Relaxed structures: amorphous La0.8P0.2O1.7 on GaN

The learned potential PET-MAD made the insulator by melting and quenching. DFT then relaxed each cell, the stacks only partly.

A periodic stack with two interfaces, and hydrogen caps where the channel is cut (Ga120H18La29N120O70P7), relaxed in r2SCAN:
364
Lattice="9.5674 5.5237 0 -9.5674 5.5237 0 0 0 47.1631" pbc="T T T"
Ga 4.77 2.785 0.027
Ga -9.428 5.597 0.063
Ga 1.626 2.589 0.223
Ga -6.528 5.627 0.153
Ga 4.767 8.288 0.289
N 8.028 4.663 0.545
N -3.159 1.883 0.577
N 1.587 4.507 0.592
N -4.858 4.647 0.584
N -1.61 4.595 0.644
N 4.781 4.645 0.608
N 3.179 7.315 0.553
N -3.162 7.364 0.599
N 0.038 7.359 0.591
N -0.03 1.842 0.771
N -6.306 7.383 0.822
N 1.592 10.073 0.763
Ga 4.776 4.617 2.541
Ga 7.978 4.611 2.535
Ga 0.003 7.366 2.545
Ga -3.162 1.833 2.577
Ga -4.791 4.626 2.609
Ga -1.589 4.6 2.575
Ga 1.596 4.599 2.555
Ga 3.163 7.34 2.562
Ga -3.183 7.37 2.561
Ga -0.011 1.841 2.666
Ga 3.205 1.851 2.702
Ga 1.586 10.111 2.656
N 0 0 3.237
N -4.784 2.762 3.237
N -1.595 2.762 3.237
N 1.595 2.762 3.237
N 4.784 2.762 3.237
N -6.378 5.524 3.237
N -3.189 5.524 3.237
N 0 5.524 3.237
N 3.189 5.524 3.237
N 6.378 5.524 3.237
N -1.595 8.286 3.237
N 1.595 8.286 3.237
Ga 0 0 5.194
Ga -4.784 2.762 5.194
Ga -1.595 2.762 5.194
Ga 1.595 2.762 5.194
Ga 4.784 2.762 5.194
Ga -6.378 5.524 5.194
Ga -3.189 5.524 5.194
Ga 0 5.524 5.194
Ga 3.189 5.524 5.194
Ga 6.378 5.524 5.194
Ga -1.595 8.286 5.194
Ga 1.595 8.286 5.194
N -3.189 1.841 5.835
N 0 1.841 5.835
N 3.189 1.841 5.835
N -7.973 4.603 5.835
N -4.784 4.603 5.835
N -1.595 4.603 5.835
N 1.595 4.603 5.835
N 4.784 4.603 5.835
N 7.973 4.603 5.835
N -3.189 7.365 5.835
N 0 7.365 5.835
N 3.189 7.365 5.835
Ga -3.189 1.841 7.791
Ga 0 1.841 7.791
Ga 3.189 1.841 7.791
Ga -7.973 4.603 7.791
Ga -4.784 4.603 7.791
Ga -1.595 4.603 7.791
Ga 1.595 4.603 7.791
Ga 4.784 4.603 7.791
Ga 7.973 4.603 7.791
Ga -3.189 7.365 7.791
Ga 0 7.365 7.791
Ga 3.189 7.365 7.791
N 0 0 8.432
N -4.784 2.762 8.432
N -1.595 2.762 8.432
N 1.595 2.762 8.432
N 4.784 2.762 8.432
N -6.378 5.524 8.432
N -3.189 5.524 8.432
N 0 5.524 8.432
N 3.189 5.524 8.432
N 6.378 5.524 8.432
N -1.595 8.286 8.432
N 1.595 8.286 8.432
Ga 0 0 10.389
Ga -4.784 2.762 10.389
Ga -1.595 2.762 10.389
Ga 1.595 2.762 10.389
Ga 4.784 2.762 10.389
Ga -6.378 5.524 10.389
Ga -3.189 5.524 10.389
Ga 0 5.524 10.389
Ga 3.189 5.524 10.389
Ga 6.378 5.524 10.389
Ga -1.595 8.286 10.389
Ga 1.595 8.286 10.389
N -3.189 1.841 11.029
N 0 1.841 11.029
N 3.189 1.841 11.029
N -7.973 4.603 11.029
N -4.784 4.603 11.029
N -1.595 4.603 11.029
N 1.595 4.603 11.029
N 4.784 4.603 11.029
N 7.973 4.603 11.029
N -3.189 7.365 11.029
N 0 7.365 11.029
N 3.189 7.365 11.029
H -3.189 1.841 12.049
H 0 1.841 12.049
H 3.189 1.841 12.049
H -7.973 4.603 12.049
H -1.595 4.603 12.049
H 4.784 4.603 12.049
H -3.189 7.365 12.049
H 0 7.365 12.049
H 3.189 7.365 12.049
H -3.189 1.841 16.009
H 0 1.841 16.009
H 3.189 1.841 16.009
H -7.973 4.603 16.009
H -1.595 4.603 16.009
H 4.784 4.603 16.009
H -3.189 7.365 16.009
H 0 7.365 16.009
H 3.189 7.365 16.009
N -3.189 1.841 17.029
N 0 1.841 17.029
N 3.189 1.841 17.029
N -7.973 4.603 17.029
N -4.784 4.603 17.029
N -1.595 4.603 17.029
N 1.595 4.603 17.029
N 4.784 4.603 17.029
N 7.973 4.603 17.029
N -3.189 7.365 17.029
N 0 7.365 17.029
N 3.189 7.365 17.029
Ga 0 0 17.669
Ga -4.784 2.762 17.669
Ga -1.595 2.762 17.669
Ga 1.595 2.762 17.669
Ga 4.784 2.762 17.669
Ga -6.378 5.524 17.669
Ga -3.189 5.524 17.669
Ga 0 5.524 17.669
Ga 3.189 5.524 17.669
Ga 6.378 5.524 17.669
Ga -1.595 8.286 17.669
Ga 1.595 8.286 17.669
N 0 0 19.626
N -4.784 2.762 19.626
N -1.595 2.762 19.626
N 1.595 2.762 19.626
N 4.784 2.762 19.626
N -6.378 5.524 19.626
N -3.189 5.524 19.626
N 0 5.524 19.626
N 3.189 5.524 19.626
N 6.378 5.524 19.626
N -1.595 8.286 19.626
N 1.595 8.286 19.626
Ga -3.189 1.841 20.266
Ga 0 1.841 20.266
Ga 3.189 1.841 20.266
Ga -7.973 4.603 20.266
Ga -4.784 4.603 20.266
Ga -1.595 4.603 20.266
Ga 1.595 4.603 20.266
Ga 4.784 4.603 20.266
Ga 7.973 4.603 20.266
Ga -3.189 7.365 20.266
Ga 0 7.365 20.266
Ga 3.189 7.365 20.266
N -3.189 1.841 22.223
N 0 1.841 22.223
N 3.189 1.841 22.223
N -7.973 4.603 22.223
N -4.784 4.603 22.223
N -1.595 4.603 22.223
N 1.595 4.603 22.223
N 4.784 4.603 22.223
N 7.973 4.603 22.223
N -3.189 7.365 22.223
N 0 7.365 22.223
N 3.189 7.365 22.223
Ga 0 0 22.863
Ga -4.784 2.762 22.863
Ga -1.595 2.762 22.863
Ga 1.595 2.762 22.863
Ga 4.784 2.762 22.863
Ga -6.378 5.524 22.863
Ga -3.189 5.524 22.863
Ga 0 5.524 22.863
Ga 3.189 5.524 22.863
Ga 6.378 5.524 22.863
Ga -1.595 8.286 22.863
Ga 1.595 8.286 22.863
N 0 0 24.82
N -4.784 2.762 24.82
N -1.595 2.762 24.82
N 1.595 2.762 24.82
N 4.784 2.762 24.82
N -6.378 5.524 24.82
N -3.189 5.524 24.82
N 0 5.524 24.82
N 3.189 5.524 24.82
N 6.378 5.524 24.82
N -1.595 8.286 24.82
N 1.595 8.286 24.82
Ga -1.611 10.105 25.346
Ga 0.018 1.849 25.384
Ga 6.364 7.359 25.379
Ga 3.203 1.854 25.506
Ga -4.775 4.606 25.465
Ga -1.594 4.63 25.462
Ga 1.603 4.603 25.506
Ga 4.793 4.603 25.531
Ga -3.206 7.361 25.515
Ga 0.001 7.365 25.502
Ga 3.181 7.367 25.499
Ga 1.586 10.129 25.483
N -1.666 10.022 27.217
N -3.189 1.857 27.293
N 0.002 1.861 27.329
N -4.777 4.602 27.388
N 3.222 1.877 27.461
N -1.573 4.609 27.451
N 1.64 4.582 27.462
N -8.085 4.679 27.478
N 4.86 4.663 27.535
N -3.232 7.323 27.465
N -0.002 7.348 27.463
N 3.164 7.409 27.46
Ga -1.604 2.747 27.743
Ga 9.299 5.563 27.813
Ga -4.755 2.777 28.025
Ga -6.354 5.531 28.011
Ga 6.532 5.6 27.999
Ga -1.645 8.26 28.033
Ga 1.599 2.727 28.105
Ga 0.048 5.5 28.138
Ga 1.558 8.331 28.135
Ga -3.196 5.491 28.179
Ga 3.226 5.561 28.154
Ga 4.817 2.805 28.267
O 7.912 6.028 29.388
O -4.334 2.551 29.764
O -6.359 5.372 29.825
O -1.705 8.577 29.818
O 1.289 2.447 29.904
O -3.141 5.27 29.983
O 0.15 5.451 29.968
O 3.182 5.627 29.979
O 1.485 8.55 29.979
O 4.853 2.871 30.104
La -8.537 5.557 30.546
La 1.785 4.346 31.238
La -0.263 7.452 31.186
La 6.735 4.611 31.311
La -4.809 6.291 31.275
La 3.545 7.696 31.279
La -2.746 3.204 31.434
O -0.392 10.025 31.931
O 5.384 6.471 32.111
O -7.246 6.08 32.444
O 1.738 6.504 32.372
O -2.776 7.136 32.438
O -4.543 4.021 32.465
O -1.313 5.023 32.624
O -1.704 2.018 33.312
O 1.489 2.681 33.44
P -1.94 6.216 33.368
O -5.57 7.573 33.508
P 2.532 1.573 33.621
O 7.027 4.692 33.679
O -0.821 7.163 33.825
La 9.13 5.675 34.039
O -2.787 5.723 34.54
La 5.655 6.614 34.462
La 1.454 6.939 34.718
La -0.819 3.645 34.95
O -7.251 6.266 34.901
La -3.472 8.39 34.879
O 3.553 7.858 35.098
La -5.015 4.624 35.326
O 0.937 5.008 35.534
O 0.408 9.39 35.542
O 5.003 4.683 35.682
O -3.524 2.973 35.976
O -0.607 1.542 36.061
O -4.37 7.135 36.636
O -1.563 8.164 36.569
P -0.167 8.751 36.826
O -1.414 4.654 37.041
La -8.14 6.202 37.318
O 0.824 7.627 37.274
O -6.104 4.575 37.43
O 1.976 2.834 37.568
La 4.086 3.657 37.634
La 3.787 7.598 37.651
La -2.178 2.617 38.001
La 0.751 4.863 38.033
O -0.218 9.78 37.959
O 2.931 5.61 38.141
La -2.636 6.353 38.052
O 5.686 6.663 38.626
O -3.398 4.335 39.169
O -3.568 8.908 39.323
O -0.425 3.276 39.488
O -7.874 5.77 39.633
O -0.687 6.425 39.564
La -5.675 5.18 39.828
O 3.854 2.225 39.852
O 2.91 8.251 39.931
La 0.32 8.374 39.956
P -4.308 8.065 40.41
La 6.017 5.796 40.643
O -3.61 6.699 40.559
O -1.032 10.436 40.681
La 0.487 1.769 41.085
La -1.748 4.571 41.151
O -2.06 1.933 41.492
P 3.107 8.021 41.491
O 5.206 3.408 41.669
O 4.257 7.07 41.761
O -6.203 3.934 42.012
O 1.732 7.534 41.983
O -0.922 8.529 42.23
P -1.034 10.059 42.181
O 0.084 3.952 42.381
O 7.206 4.989 42.806
O 1.929 1.78 42.946
O 0.132 10.754 42.878
O -3.281 4.006 43.102
O -2.338 6.294 43.4
O -4.787 5.963 43.712
La -2.526 1.78 43.845
P -3.414 5.317 43.898
La -7.147 5.388 43.878
La -3.559 8.616 44.004
La 0.208 7.301 44.112
La 1.248 3.653 44.28
O 2.703 5.285 45.162
O 6.225 5.618 45.231
O -0.993 2.515 45.344
O -0.103 5.443 45.319
O -1.576 8.338 45.275
O 1.629 8.776 45.288
O 4.423 2.679 45.44
O -3.254 4.919 45.396
O -7.878 6.43 46.015
Ga 3.166 5.431 46.888
Ga 6.367 5.531 47.025
Ga -1.507 2.785 47.087
Ga -0.003 5.49 47.121
Ga -1.554 8.311 47.091
Ga 1.617 8.327 47.073
Ga -3.179 5.519 47.153

A periodic stack with two interfaces, and hydrogen caps where the channel is cut (Ga120H18La29N120O70P7), relaxed in r2SCAN:
364
Lattice="9.5674 5.5237 0 -9.5674 5.5237 0 0 0 47.239" pbc="T T T"
Ga 6.366 5.514 0.348
Ga -9.531 5.538 0.352
Ga -1.586 2.765 0.495
N 3.19 7.375 0.547
N -7.942 4.591 0.592
N -4.716 4.597 0.641
N 1.621 4.553 0.589
N 4.774 4.592 0.598
N -0.034 7.316 0.558
N -3.177 7.414 0.636
N -1.592 4.611 0.666
N 7.991 4.639 0.726
N -6.315 7.337 0.652
N 6.379 7.354 0.72
N 0.01 1.846 0.753
Ga 1.598 4.603 2.533
Ga -0.002 7.355 2.519
Ga 3.185 7.362 2.511
Ga -7.933 4.581 2.586
Ga -4.772 4.606 2.558
Ga 4.745 4.578 2.579
Ga -1.595 4.654 2.624
Ga -6.358 7.356 2.561
Ga -3.198 7.375 2.556
Ga 0.027 1.848 2.707
Ga 6.349 7.369 2.688
Ga -1.593 10.109 2.683
N 0 0 3.237
N -4.784 2.762 3.237
N -1.595 2.762 3.237
N 1.595 2.762 3.237
N 4.784 2.762 3.237
N -6.378 5.524 3.237
N -3.189 5.524 3.237
N 0 5.524 3.237
N 3.189 5.524 3.237
N 6.378 5.524 3.237
N -1.595 8.286 3.237
N 1.595 8.286 3.237
Ga 0 0 5.194
Ga -4.784 2.762 5.194
Ga -1.595 2.762 5.194
Ga 1.595 2.762 5.194
Ga 4.784 2.762 5.194
Ga -6.378 5.524 5.194
Ga -3.189 5.524 5.194
Ga 0 5.524 5.194
Ga 3.189 5.524 5.194
Ga 6.378 5.524 5.194
Ga -1.595 8.286 5.194
Ga 1.595 8.286 5.194
N -3.189 1.841 5.835
N 0 1.841 5.835
N 3.189 1.841 5.835
N -7.973 4.603 5.835
N -4.784 4.603 5.835
N -1.595 4.603 5.835
N 1.595 4.603 5.835
N 4.784 4.603 5.835
N 7.973 4.603 5.835
N -3.189 7.365 5.835
N 0 7.365 5.835
N 3.189 7.365 5.835
Ga -3.189 1.841 7.792
Ga 0 1.841 7.792
Ga 3.189 1.841 7.792
Ga -7.973 4.603 7.792
Ga -4.784 4.603 7.792
Ga -1.595 4.603 7.792
Ga 1.595 4.603 7.792
Ga 4.784 4.603 7.792
Ga 7.973 4.603 7.792
Ga -3.189 7.365 7.792
Ga 0 7.365 7.792
Ga 3.189 7.365 7.792
N 0 0 8.432
N -4.784 2.762 8.432
N -1.595 2.762 8.432
N 1.595 2.762 8.432
N 4.784 2.762 8.432
N -6.378 5.524 8.432
N -3.189 5.524 8.432
N 0 5.524 8.432
N 3.189 5.524 8.432
N 6.378 5.524 8.432
N -1.595 8.286 8.432
N 1.595 8.286 8.432
Ga 0 0 10.389
Ga -4.784 2.762 10.389
Ga -1.595 2.762 10.389
Ga 1.595 2.762 10.389
Ga 4.784 2.762 10.389
Ga -6.378 5.524 10.389
Ga -3.189 5.524 10.389
Ga 0 5.524 10.389
Ga 3.189 5.524 10.389
Ga 6.378 5.524 10.389
Ga -1.595 8.286 10.389
Ga 1.595 8.286 10.389
N -3.189 1.841 11.029
N 0 1.841 11.029
N 3.189 1.841 11.029
N -7.973 4.603 11.029
N -4.784 4.603 11.029
N -1.595 4.603 11.029
N 1.595 4.603 11.029
N 4.784 4.603 11.029
N 7.973 4.603 11.029
N -3.189 7.365 11.029
N 0 7.365 11.029
N 3.189 7.365 11.029
H -3.189 1.841 12.049
H 0 1.841 12.049
H 3.189 1.841 12.049
H -7.973 4.603 12.049
H -1.595 4.603 12.049
H 4.784 4.603 12.049
H -3.189 7.365 12.049
H 0 7.365 12.049
H 3.189 7.365 12.049
H -3.189 1.841 16.009
H 0 1.841 16.009
H 3.189 1.841 16.009
H -7.973 4.603 16.009
H -1.595 4.603 16.009
H 4.784 4.603 16.009
H -3.189 7.365 16.009
H 0 7.365 16.009
H 3.189 7.365 16.009
N -3.189 1.841 17.029
N 0 1.841 17.029
N 3.189 1.841 17.029
N -7.973 4.603 17.029
N -4.784 4.603 17.029
N -1.595 4.603 17.029
N 1.595 4.603 17.029
N 4.784 4.603 17.029
N 7.973 4.603 17.029
N -3.189 7.365 17.029
N 0 7.365 17.029
N 3.189 7.365 17.029
Ga 0 0 17.669
Ga -4.784 2.762 17.669
Ga -1.595 2.762 17.669
Ga 1.595 2.762 17.669
Ga 4.784 2.762 17.669
Ga -6.378 5.524 17.669
Ga -3.189 5.524 17.669
Ga 0 5.524 17.669
Ga 3.189 5.524 17.669
Ga 6.378 5.524 17.669
Ga -1.595 8.286 17.669
Ga 1.595 8.286 17.669
N 0 0 19.626
N -4.784 2.762 19.626
N -1.595 2.762 19.626
N 1.595 2.762 19.626
N 4.784 2.762 19.626
N -6.378 5.524 19.626
N -3.189 5.524 19.626
N 0 5.524 19.626
N 3.189 5.524 19.626
N 6.378 5.524 19.626
N -1.595 8.286 19.626
N 1.595 8.286 19.626
Ga -3.189 1.841 20.266
Ga 0 1.841 20.266
Ga 3.189 1.841 20.266
Ga -7.973 4.603 20.266
Ga -4.784 4.603 20.266
Ga -1.595 4.603 20.266
Ga 1.595 4.603 20.266
Ga 4.784 4.603 20.266
Ga 7.973 4.603 20.266
Ga -3.189 7.365 20.266
Ga 0 7.365 20.266
Ga 3.189 7.365 20.266
N -3.189 1.841 22.223
N 0 1.841 22.223
N 3.189 1.841 22.223
N -7.973 4.603 22.223
N -4.784 4.603 22.223
N -1.595 4.603 22.223
N 1.595 4.603 22.223
N 4.784 4.603 22.223
N 7.973 4.603 22.223
N -3.189 7.365 22.223
N 0 7.365 22.223
N 3.189 7.365 22.223
Ga 0 0 22.863
Ga -4.784 2.762 22.863
Ga -1.595 2.762 22.863
Ga 1.595 2.762 22.863
Ga 4.784 2.762 22.863
Ga -6.378 5.524 22.863
Ga -3.189 5.524 22.863
Ga 0 5.524 22.863
Ga 3.189 5.524 22.863
Ga 6.378 5.524 22.863
Ga -1.595 8.286 22.863
Ga 1.595 8.286 22.863
N 0 0 24.82
N -4.784 2.762 24.82
N -1.595 2.762 24.82
N 1.595 2.762 24.82
N 4.784 2.762 24.82
N -6.378 5.524 24.82
N -3.189 5.524 24.82
N 0 5.524 24.82
N 3.189 5.524 24.82
N 6.378 5.524 24.82
N -1.595 8.286 24.82
N 1.595 8.286 24.82
Ga -4.795 4.612 25.374
Ga -1.592 4.615 25.398
Ga 4.789 4.598 25.426
Ga 6.379 7.342 25.408
Ga 3.177 1.848 25.482
Ga 0.003 1.852 25.504
Ga 1.584 4.596 25.492
Ga -3.18 7.354 25.517
Ga 0.003 7.369 25.512
Ga 3.19 7.379 25.474
Ga -1.588 10.12 25.512
Ga 1.583 10.13 25.534
N -4.862 4.602 27.249
N -1.62 4.636 27.293
N 4.79 4.56 27.342
N 6.377 7.253 27.348
N 3.14 1.87 27.423
N 1.589 4.625 27.448
N -0.058 1.94 27.48
N -8.026 4.641 27.522
N -3.195 7.279 27.537
N 0.027 7.371 27.451
N 3.26 7.399 27.454
N -1.6 10.099 27.471
Ga -4.654 2.829 27.91
Ga -1.743 2.847 27.895
Ga 3.215 5.525 27.923
Ga -3.268 5.342 27.992
Ga 6.363 5.443 28.042
Ga -6.375 5.543 28.045
Ga -4.804 8.246 27.999
Ga -0.053 5.522 28.08
Ga -0.078 0.1 28.188
Ga 1.585 2.803 28.217
Ga -1.567 8.254 28.222
Ga 1.624 8.282 28.166
O -3.315 3.66 29.241
O -5.684 5.616 29.716
O -0.408 5.23 29.823
O 3.474 5.38 29.793
O 4.709 3.138 29.858
O 5.962 5.349 29.928
O -0.32 0.449 29.967
O 1.638 2.745 30.048
O 1.855 8.148 29.971
O -1.466 8.261 30.018
P 4.698 4.601 30.404
La -0.487 2.757 31.156
La -4.981 3.955 31.24
La 0.334 9.621 31.274
La 1.702 6.218 31.475
La -1.796 6.366 31.469
La -6.309 7.085 31.519
O 4.451 4.512 31.892
O -6.986 4.748 31.992
O -4.167 6.039 32.032
O 0.019 4.774 32.285
O -0.025 7.584 32.318
O -2.76 3.207 32.353
O 2.817 7.124 33.191
O -0.109 2.169 33.259
O 0.154 10.035 33.648
P -3.329 2.831 33.759
O -6.379 6.746 33.783
O 6.005 6.838 33.828
O -4.621 3.687 33.863
O -1.842 6.261 33.958
La -7.003 4.329 34.326
La 3.932 5.415 34.303
La -0.303 4.355 34.419
La -4.084 6.367 34.529
La -0.402 7.977 34.715
O 1.95 4.248 34.773
La 8.437 6.146 34.764
O -2.361 3.189 34.896
O 4.911 3.088 35.312
La 2.533 2.216 35.776
O -1.557 9.605 35.937
O 0.698 0.78 36.13
O -5.737 5.542 36.079
O 1.58 8.417 36.054
O 4.098 5.615 36.557
O -0.539 6.439 36.834
La 5.901 4.014 37.089
O -3.069 6.696 37.123
O -4.52 2.681 37.185
O 6.884 6.369 37.304
La 0.6 10.05 37.623
La 2.773 7.113 37.666
P -1.677 6.699 37.837
O 1.527 3.222 38.035
La -4.824 4.95 38.096
P 6.026 7.381 38.053
O -1.544 8.115 38.499
O 2.657 9.259 38.594
O -6.772 6.682 38.74
O -2.656 2.901 38.808
O 3.96 3.392 38.793
O -1.665 5.616 38.932
P 2.609 2.667 39.02
O 5.122 6.693 39.14
La -0.34 3.709 39.549
O 0.23 10.222 39.846
O 1.525 5.991 40.047
O 2.056 2.947 40.431
O -4.941 4.69 40.416
La -7.188 5.05 40.824
La -1.389 8.983 40.822
La 4.083 4.98 40.858
O -1.211 1.962 41.127
La -3.72 2.874 41.168
O 6.315 4.585 41.285
P 0.892 5.994 41.457
O -0.157 4.861 41.565
O 0.208 7.323 41.846
O 4.444 6.931 42.086
P -1.068 1.336 42.532
O 1.975 5.698 42.528
O 9.008 5.399 42.555
O 4.154 3.701 42.769
O 2.394 9.368 42.796
O -3.326 4.378 42.953
O -6.858 6.656 42.957
O -2.531 7.856 42.983
O 7.104 6.904 43.223
O -0.154 2.223 43.404
La 6.112 4.323 43.693
La -4.597 6.391 43.679
La 2.156 3.45 43.808
La 3.313 7.55 43.947
La -0.757 7.134 44.211
La -8.134 5.331 44.255
La -2.195 3.556 44.533
O -0.134 5.069 45.308
O 3.184 5.431 45.254
O -4.802 8.247 45.273
O 1.315 8.297 45.288
O -4.262 2.54 45.423
O -6.066 5.228 45.377
O -2.886 5.726 45.391
O -1.658 8.919 45.456
O 1.448 1.986 45.584
Ga 3.182 5.513 47.045
Ga -4.763 2.791 47.136
Ga 0.029 5.424 47.091
Ga -6.278 5.53 47.136
Ga 1.551 8.248 47.087
Ga -4.77 8.256 47.067
Ga 1.653 2.686 47.215
Ga -3.175 5.595 47.175
Ga -1.618 8.341 47.175
